Relaxed structures: Immm CsS(101) on Pnnm CaBr2(010)

3 cells of CsS(101) on 4 of CaBr2(010), with [11-1] along [100]; the film is strained by +4.6% and −3.2% in the plane and −0.6% along its normal. The learned potential PET-MAD placed the film on the substrate, for up to three pairs of terminations. DFT then relaxed up to 6 Å on each side of the interface, with the rest of the substrate held and the rest of the film rigid, and the same atoms of each slab alone.

The interface (48 Br, 24 Ca, 30 Cs and 30 S atoms), relaxed in r2SCAN+rVV10:
132
Lattice="0 6.5956 0 -17.3323 0 0 0 0 56" pbc="T T F"
Br -17.326 4.556 6.525
Br -12.993 4.556 6.525
Br -8.66 4.556 6.525
Br -4.327 4.556 6.525
Ca -15.161 3.348 7.836
Ca -10.828 3.348 7.836
Ca -6.495 3.348 7.836
Ca -2.162 3.348 7.836
Br -17.328 1.597 8.798
Br -12.995 1.597 8.798
Br -8.662 1.597 8.798
Br -4.329 1.597 8.798
Br -15.164 4.977 10.165
Br -10.831 4.977 10.165
Br -6.498 4.977 10.165
Br -2.165 4.977 10.165
Ca -12.998 6.592 11.192
Ca -8.665 6.592 11.192
Ca -4.332 6.592 11.192
Ca 0.002 6.592 11.192
Br -15.166 1.485 12.384
Br -10.833 1.485 12.384
Br -6.5 1.485 12.384
Br -2.166 1.485 12.384
Br -12.999 4.783 13.433
Br -8.666 4.783 13.433
Br -4.333 4.783 13.433
Br 0 4.783 13.433
Ca -15.166 3.298 14.632
Ca -10.833 3.298 14.632
Ca -6.5 3.298 14.632
Ca -2.166 3.298 14.632
Br -12.999 1.812 15.832
Br -8.666 1.812 15.832
Br -4.333 1.812 15.832
Br 0 1.812 15.832
Br -15.166 5.11 16.881
Br -10.833 5.11 16.881
Br -6.5 5.11 16.881
Br -2.166 5.11 16.881
Ca -12.999 0 18.08
Ca -8.666 0 18.08
Ca -4.333 0 18.08
Ca 0 0 18.08
Br -15.166 1.485 19.28
Br -10.833 1.485 19.28
Br -6.5 1.485 19.28
Br -2.166 1.485 19.28
Br -12.999 4.783 20.329
Br -8.666 4.783 20.329
Br -4.333 4.783 20.329
Br 0 4.783 20.329
Ca -15.165 3.29 21.531
Ca -10.83 3.293 21.549
Ca -6.501 3.284 21.545
Ca -2.17 3.28 21.528
Br -17.329 1.675 22.585
Br -13.003 1.686 22.608
Br -8.67 1.676 22.608
Br -4.333 1.672 22.598
Br -15.173 4.874 23.925
Br -6.531 4.878 23.942
Br -2.159 4.854 23.923
Br -10.82 4.895 23.953
Ca -13.014 0.023 24.929
Ca -0.02 0.021 24.899
Ca -4.329 6.573 24.909
Ca -8.661 0.062 24.969
Br -15.197 1.096 26.338
Br -10.861 1.215 26.275
Br -6.452 1.216 26.257
Br -2.185 1.159 26.272
Cs -10.233 3.461 29.429
Cs -4.432 1.44 29.532
Cs -15.982 5.836 29.646
S -9.401 0.3 30.412
S -3.659 4.819 30.42
S -15.204 2.618 30.541
S -7.694 1.541 30.572
S -13.439 3.781 30.562
S -1.901 5.983 30.567
Cs -12.654 0.516 31.672
Cs -1.137 2.729 31.66
Cs -6.901 4.877 31.664
Cs -8.858 1.292 33.782
Cs -14.62 3.518 33.825
Cs -3.08 5.708 33.793
S -13.856 0.261 34.925
S -12.1 1.426 34.92
S -2.301 2.46 34.925
S -0.545 3.624 34.92
S -8.079 4.658 34.925
S -6.323 5.823 34.92
Cs -17.084 0.405 36.075
Cs -5.529 2.603 36.075
Cs -11.306 4.802 36.075
Cs -13.208 1.28 38.188
Cs -1.653 3.479 38.188
Cs -7.43 5.677 38.188
S -0.856 0.26 39.342
S -16.433 1.425 39.337
S -6.634 2.458 39.342
S -4.878 3.623 39.337
S -12.411 4.657 39.342
S -10.655 5.822 39.337
Cs -4.083 0.404 40.491
Cs -9.861 2.602 40.491
Cs -15.638 4.801 40.491
Cs -0.208 1.279 42.605
Cs -5.985 3.478 42.605
Cs -11.763 5.676 42.605
S -5.189 0.259 43.758
S -3.433 1.424 43.754
S -10.966 2.457 43.758
S -9.21 3.622 43.754
S -16.744 4.656 43.758
S -14.987 5.821 43.754
Cs -8.424 0.377 44.905
Cs -14.202 2.575 44.905
Cs -2.647 4.774 44.905
Cs -4.566 1.184 47.036
Cs -10.343 3.383 47.036
Cs -16.121 5.581 47.036
S -9.562 0.107 48.118
S -15.339 2.306 48.118
S -3.784 4.505 48.118
S -7.821 1.312 48.214
S -13.599 3.511 48.214
S -2.044 5.709 48.214
Cs -12.806 0.359 49.266
Cs -1.251 2.557 49.266
Cs -7.028 4.756 49.266

The strained slab of Immm CsS(101) alone (30 Cs and 30 S atoms), relaxed in r2SCAN+rVV10:
60
Lattice="0 6.5956 0 -17.3323 0 0 0 0 33.6" pbc="T T F"
Cs -4.483 1.393 6.885
Cs -10.262 3.593 6.885
Cs -16.037 5.785 6.883
S -9.476 0.425 7.915
S -15.251 2.62 7.916
S -3.694 4.82 7.923
S -7.733 1.623 8.012
S -13.51 3.82 8.02
S -1.952 6.022 8.022
Cs -12.72 0.56 9.089
Cs -1.164 2.756 9.094
Cs -6.944 4.957 9.087
Cs -8.862 1.328 11.231
Cs -14.636 3.524 11.235
Cs -3.083 5.725 11.234
S -13.859 0.281 12.375
S -12.102 1.446 12.371
S -2.304 2.479 12.375
S -0.548 3.644 12.371
S -8.081 4.678 12.375
S -6.325 5.843 12.371
Cs -17.086 0.425 13.525
Cs -5.531 2.623 13.525
Cs -11.308 4.822 13.525
Cs -13.21 1.3 15.639
Cs -1.655 3.498 15.639
Cs -7.433 5.697 15.639
S -0.859 0.28 16.792
S -16.435 1.445 16.787
S -6.636 2.478 16.792
S -4.88 3.643 16.787
S -12.414 4.677 16.792
S -10.657 5.842 16.787
Cs -4.086 0.423 17.942
Cs -9.863 2.622 17.942
Cs -15.641 4.821 17.942
Cs -0.21 1.299 20.055
Cs -5.987 3.497 20.055
Cs -11.765 5.696 20.055
S -5.191 0.279 21.209
S -3.435 1.444 21.204
S -10.968 2.477 21.209
S -9.212 3.642 21.204
S -16.746 4.676 21.209
S -14.99 5.84 21.204
Cs -8.427 0.396 22.355
Cs -14.204 2.595 22.355
Cs -2.649 4.793 22.355
Cs -4.568 1.204 24.486
Cs -10.345 3.403 24.486
Cs -16.123 5.601 24.486
S -9.564 0.127 25.569
S -15.341 2.326 25.569
S -3.787 4.524 25.569
S -7.824 1.332 25.665
S -13.601 3.53 25.665
S -2.046 5.729 25.665
Cs -12.808 0.379 26.716
Cs -1.253 2.577 26.716
Cs -7.03 4.776 26.716
